Relaxed structures: In0.3125Al0.6875As0.25Sb0.75/GaSb on GaSb(110)

Each layer is strained to the substrate's lattice, and an alloy is one quasirandom cell.

Bulk In0.3125Al0.6875As0.25Sb0.75, strained in its (110) plane (11 Al, 4 As, 5 In and 12 Sb atoms), relaxed in r2SCAN+rVV10:
32
Lattice="8.6394 0 0 0 12.218 0 0 0 8.7426" pbc="T T T"
Sb 6.627 4.542 1.023
In 8.63 0.095 1.072
Sb 2.029 4.629 1.117
In 4.334 6.151 1.083
Sb 2.184 10.601 1.097
Sb 6.447 10.592 1.117
Al 4.32 12.138 1.086
Al -0.001 6.287 1.202
Sb 4.305 1.341 3.302
In 2.073 2.974 3.319
In 6.573 2.957 3.329
As 0.012 7.697 3.304
Al 6.603 9.114 3.319
As 0.018 1.375 3.404
Sb 4.314 7.746 3.384
Al 2.041 9.202 3.406
Sb 2.127 4.735 5.445
Al 8.625 6.271 5.369
Sb 6.529 10.705 5.447
Al 0.075 0.018 5.474
Sb 6.53 4.647 5.536
Al 4.346 6.134 5.469
As 2.078 10.711 5.454
Al 4.207 12.044 5.466
As 8.572 1.461 7.514
Sb 4.294 7.759 7.539
Al 2.122 9.288 7.513
Sb 4.388 1.424 7.622
In 2.056 3.007 7.614
Al 6.612 2.963 7.596
Sb 0.017 7.685 7.641
Al 6.502 9.198 7.618

A superlattice of the two layers (22 Al, 8 As, 32 Ga, 10 In and 56 Sb atoms), relaxed in r2SCAN:
128
Lattice="8.6394 0 0 0 12.218 0 0 0 34.7642" pbc="T T T"
Sb 2.03 4.578 1.014
Sb 6.608 4.571 1.098
In 4.313 6.137 1.129
Sb 6.436 10.557 1.112
Al 4.314 12.12 1.097
In 0.005 0.024 1.202
Al 0.007 6.265 1.239
Sb 2.203 10.544 1.174
Sb 4.301 1.3 3.325
In 2.076 2.953 3.267
As 0.021 7.672 3.34
Al 6.596 9.078 3.327
In 6.57 2.911 3.356
Sb 4.308 7.714 3.436
As 0.028 1.35 3.488
Al 2.051 9.171 3.479
Sb 2.126 4.694 5.425
Al 8.626 6.236 5.391
Al 4.347 6.093 5.509
As 2.081 10.684 5.509
Sb 6.531 10.667 5.462
Al 4.211 12.01 5.496
Al 0.076 12.207 5.542
Sb 6.533 4.609 5.563
Al 2.127 9.248 7.549
Sb 4.392 1.397 7.64
As 8.574 1.427 7.574
Al 6.617 2.928 7.626
In 2.059 2.979 7.615
Sb 4.294 7.714 7.584
Al 6.5 9.158 7.634
Sb 0.019 7.65 7.658
Sb 6.63 4.505 9.795
Al 4.322 12.11 9.842
In 8.63 0.053 9.867
Sb 2.025 4.584 9.88
In 4.334 6.104 9.873
Sb 2.191 10.569 9.864
Sb 6.441 10.555 9.877
Al 0 6.247 9.952
As 0.012 7.665 12.035
Sb 4.308 1.309 12.056
In 2.073 2.945 12.106
In 6.572 2.93 12.109
Al 6.598 9.071 12.075
As 0.016 1.343 12.196
Sb 4.314 7.696 12.182
Al 2.046 9.158 12.155
Al 8.626 6.26 14.101
Sb 2.114 4.706 14.244
Sb 6.527 10.644 14.212
As 2.08 10.661 14.189
Al 4.209 11.984 14.197
Sb 6.544 4.624 14.316
Al 4.345 6.103 14.289
Al 0.071 12.195 14.258
Sb 4.384 1.41 16.303
As 8.574 1.393 16.328
Al 2.141 9.271 16.261
Al 6.608 2.912 16.361
In 2.054 2.968 16.421
Sb 0.019 7.676 16.361
Sb 4.291 7.689 16.407
Al 6.485 9.172 16.412
Ga 8.625 0.072 18.445
Ga 4.326 0.026 18.548
Sb 6.494 4.551 18.496
Ga 4.332 6.12 18.534
Ga 8.63 6.132 18.531
Sb 2.147 10.754 18.481
Sb 6.487 10.73 18.562
Sb 2.152 4.634 18.653
Sb 8.636 1.568 20.648
Ga 2.153 9.193 20.642
Sb 4.323 1.566 20.7
Ga 6.48 3.101 20.702
Sb 4.33 7.667 20.683
Sb 8.629 7.665 20.691
Ga 6.486 9.203 20.715
Ga 2.159 3.083 20.765
Ga 0.002 0.029 22.812
Sb 2.161 10.712 22.824
Ga 4.318 0.032 22.856
Sb 2.161 4.62 22.899
Sb 6.477 4.621 22.861
Ga 0.001 6.145 22.864
Ga 4.318 6.151 22.852
Sb 6.479 10.726 22.869
Sb 0.002 1.555 24.987
Sb 4.317 1.556 25.024
Ga 2.158 3.085 25.039
Ga 6.48 3.085 25.015
Sb 0 7.672 25.028
Sb 4.32 7.678 25.007
Ga 2.157 9.202 25.007
Ga 6.482 9.2 25.026
Ga 0 0.036 27.157
Ga 4.319 0.028 27.187
Sb 2.159 4.621 27.184
Sb 6.479 4.617 27.176
Ga -0.001 6.149 27.199
Ga 4.32 6.147 27.159
Sb 2.156 10.723 27.18
Sb 6.483 10.725 27.185
Sb 0 1.564 29.319
Sb 4.318 1.558 29.35
Ga 2.161 3.085 29.327
Ga 6.477 3.085 29.333
Sb 4.32 7.682 29.309
Ga 6.481 9.204 29.35
Sb -0.001 7.67 29.376
Ga 2.157 9.207 29.359
Ga -0.001 0.038 31.482
Ga 4.32 0.059 31.534
Sb 2.172 4.615 31.473
Sb 6.467 4.613 31.493
Ga 0 6.122 31.536
Ga 4.319 6.148 31.451
Sb 2.159 10.742 31.529
Sb 6.479 10.746 31.501
Sb 8.637 1.584 33.623
Ga 2.154 3.087 33.616
Sb 4.323 7.701 33.572
Ga 6.495 9.188 33.628
Sb 4.322 1.55 33.735
Ga 6.486 3.102 33.66
Sb 8.633 7.651 33.708
Ga 2.143 9.177 33.668
